Relaxed structures: Fm-3m Al(100) on Pnma SrZrO3(010)

4 cells of Al(100) on 1 of SrZrO3(010), with [01-1] along [001]; the film is strained by +3.6% and +2.8% in the plane and −3.0% along its normal. The learned potential PET-MAD placed the film on the substrate, for up to three pairs of terminations. DFT then relaxed up to 6 Å on each side of the interface, with the rest of the substrate held and the rest of the film rigid, and the same atoms of each slab alone.

The interface (24 Al, 30 O, 10 Sr and 10 Zr atoms), relaxed in r2SCAN+rVV10:
74
Lattice="5.782 0 0 0 5.8258 0 0 0 44.8" pbc="T T F"
O 3.272 2.736 7.113
O 5.402 5.648 7.112
Sr 3.007 0.238 7.257
Sr 5.671 3.154 7.261
O 1.163 1.737 8.86
O 1.73 4.651 8.858
Zr 0.014 0.02 9.113
Zr 2.879 2.931 9.114
O 4.058 1.171 9.414
O 4.616 4.085 9.415
O 0.414 0.118 11.21
Sr 5.761 2.729 11.224
O 2.478 3.032 11.21
Sr 2.914 5.641 11.223
O 4.118 1.238 12.935
O 4.555 4.151 12.935
Zr 0 0 13.248
Zr 2.891 2.913 13.248
O 1.227 1.675 13.561
O 1.664 4.588 13.561
Sr 2.855 0.178 15.299
O 3.312 2.806 15.299
Sr 0.036 3.091 15.299
O 5.361 5.718 15.299
O 1.227 1.675 17.037
O 1.664 4.588 17.037
Zr 0 0 17.349
Zr 2.891 2.913 17.349
O 4.118 1.238 17.662
O 4.555 4.151 17.662
O 0.42 0.107 19.4
Sr 5.746 2.735 19.4
O 2.47 3.02 19.4
Sr 2.927 5.648 19.4
O 4.136 1.253 21.126
O 4.538 4.166 21.126
Zr 2.889 2.906 21.443
Zr 0.003 5.819 21.443
O 1.251 1.651 21.734
O 1.641 4.564 21.734
Sr 2.884 0.134 23.434
Sr 0.009 3.047 23.434
O 3.365 2.836 23.503
O 5.31 5.749 23.503
O 1.38 1.528 24.883
O 1.513 4.441 24.882
Zr 0.13 0.025 25.485
Zr 2.764 2.938 25.485
O 4.281 1.404 25.911
O 4.396 4.316 25.911
Al 4.312 1.42 27.752
Al 4.367 4.333 27.752
Al 1.426 1.437 28.036
Al 1.471 4.35 28.036
Al 5.749 2.885 29.847
Al 2.931 5.798 29.847
Al 2.895 2.885 29.9
Al 0.004 5.798 29.901
Al 1.453 1.428 31.928
Al 4.343 1.428 31.922
Al 1.447 4.341 31.928
Al 4.338 4.341 31.922
Al 0.005 2.882 33.898
Al 2.896 2.882 33.898
Al 0.005 5.795 33.898
Al 2.896 5.795 33.898
Al 1.449 1.424 35.858
Al 4.34 1.424 35.858
Al 1.449 4.337 35.858
Al 4.34 4.337 35.858
Al 0.002 2.878 37.836
Al 2.893 2.878 37.836
Al 0.002 5.791 37.836
Al 2.893 5.791 37.836

The strained slab of Fm-3m Al(100) alone (24 Al atoms), relaxed in r2SCAN+rVV10:
24
Lattice="5.782 0 0 0 5.8258 0 0 0 23.04" pbc="T T F"
Al 1.456 1.425 6.493
Al 4.346 1.425 6.493
Al 1.456 4.338 6.493
Al 4.346 4.338 6.493
Al 0.01 2.882 8.475
Al 2.901 2.882 8.475
Al 0.01 5.795 8.475
Al 2.901 5.795 8.475
Al 1.456 1.426 10.526
Al 4.347 1.426 10.526
Al 1.456 4.339 10.526
Al 4.347 4.339 10.526
Al 0.011 2.883 12.504
Al 2.902 2.883 12.504
Al 0.011 5.796 12.504
Al 2.902 5.796 12.504
Al 1.455 1.425 14.463
Al 4.346 1.425 14.463
Al 1.455 4.338 14.463
Al 4.346 4.338 14.463
Al 0.008 2.879 16.442
Al 2.899 2.879 16.442
Al 0.008 5.792 16.442
Al 2.899 5.792 16.442

The interface (24 Al, 30 O, 10 Sr and 10 Zr atoms), relaxed in r2SCAN+rVV10:
74
Lattice="5.782 0 0 0 5.8258 0 0 0 44.8" pbc="T T F"
O 4.484 4.22 6.845
O 4.189 1.306 6.85
Zr 5.714 0.023 7.123
Zr 2.957 2.938 7.123
O 1.35 1.535 7.346
O 1.542 4.449 7.347
Sr 2.829 0.134 8.966
Sr 0.061 3.045 8.965
O 3.302 2.832 9.076
O 5.373 5.742 9.076
O 1.225 1.672 10.803
O 1.665 4.585 10.804
Zr 2.884 2.901 11.134
Zr 0.005 5.813 11.135
O 4.118 1.238 11.433
O 4.555 4.151 11.433
O 0.42 0.107 13.171
Sr 5.746 2.735 13.171
O 2.47 3.02 13.171
Sr 2.927 5.648 13.171
O 4.118 1.238 14.909
O 4.555 4.151 14.909
Zr 0 0 15.222
Zr 2.891 2.913 15.222
O 1.227 1.675 15.535
O 1.664 4.588 15.535
Sr 2.855 0.178 17.273
O 3.312 2.806 17.273
Sr 0.036 3.091 17.273
O 5.361 5.718 17.273
O 1.227 1.675 19.011
O 1.664 4.588 19.011
Zr 0 0 19.324
Zr 2.891 2.913 19.324
O 4.118 1.238 19.637
O 4.555 4.151 19.637
O 0.407 0.1 21.372
Sr 5.752 2.739 21.359
O 2.479 3.015 21.372
Sr 2.918 5.652 21.357
O 4.136 1.254 23.14
O 4.53 4.168 23.141
Zr 0.006 0.001 23.431
Zr 2.878 2.914 23.431
O 1.246 1.648 23.672
O 1.637 4.561 23.676
Sr 2.918 0.155 25.281
Sr 5.748 3.066 25.279
O 3.208 2.815 25.516
O 5.45 5.733 25.517
Al 3.016 2.885 27.41
Al 5.633 5.794 27.414
Al 0.097 2.688 28.297
Al 2.678 5.579 28.292
Al 4.262 1.214 29.99
Al 4.274 4.124 30.005
Al 1.366 1.194 30.149
Al 1.389 4.112 30.16
Al 2.834 2.656 32.096
Al 5.688 2.658 32.143
Al 2.845 5.574 32.144
Al 5.697 5.573 32.096
Al 1.376 1.202 34.135
Al 4.267 1.202 34.135
Al 1.376 4.115 34.135
Al 4.267 4.115 34.135
Al 2.82 2.657 36.095
Al 5.711 2.657 36.095
Al 2.82 5.57 36.095
Al 5.711 5.57 36.095
Al 1.373 1.198 38.073
Al 4.264 1.198 38.073
Al 1.373 4.111 38.073
Al 4.264 4.111 38.073

The slab of Pnma SrZrO3(010) alone (30 O, 10 Sr and 10 Zr atoms), relaxed in r2SCAN+rVV10:
50
Lattice="5.782 0 0 0 5.8258 0 0 0 32" pbc="T T F"
O 4.189 1.306 6.698
O 4.484 4.22 6.693
Zr 5.714 0.023 6.97
Zr 2.957 2.938 6.97
O 1.35 1.535 7.193
O 1.542 4.449 7.195
Sr 2.829 0.134 8.814
Sr 0.061 3.045 8.812
O 3.302 2.832 8.924
O 5.373 5.742 8.924
O 1.225 1.672 10.65
O 1.665 4.585 10.652
Zr 2.884 2.901 10.982
Zr 0.005 5.813 10.982
O 4.118 1.238 11.281
O 4.555 4.151 11.281
O 0.42 0.107 13.019
Sr 5.746 2.735 13.019
O 2.47 3.02 13.019
Sr 2.927 5.648 13.019
O 4.118 1.238 14.757
O 4.555 4.151 14.757
Zr 0 0 15.07
Zr 2.891 2.913 15.07
O 1.227 1.675 15.383
O 1.664 4.588 15.383
Sr 2.855 0.178 17.12
O 3.312 2.806 17.12
Sr 0.036 3.091 17.12
O 5.361 5.718 17.12
O 1.227 1.675 18.858
O 1.664 4.588 18.858
Zr 0 0 19.171
Zr 2.891 2.913 19.171
O 4.118 1.238 19.484
O 4.555 4.151 19.484
O 0.41 0.108 21.219
Sr 5.759 2.731 21.197
O 2.481 3.022 21.219
Sr 2.915 5.643 21.197
O 4.056 1.174 23.012
O 4.615 4.088 23.012
Zr 0.015 0.024 23.305
Zr 2.876 2.936 23.305
O 1.153 1.751 23.553
O 1.735 4.662 23.555
Sr 3.006 0.239 25.153
Sr 5.667 3.153 25.153
O 3.264 2.743 25.307
O 5.407 5.657 25.307
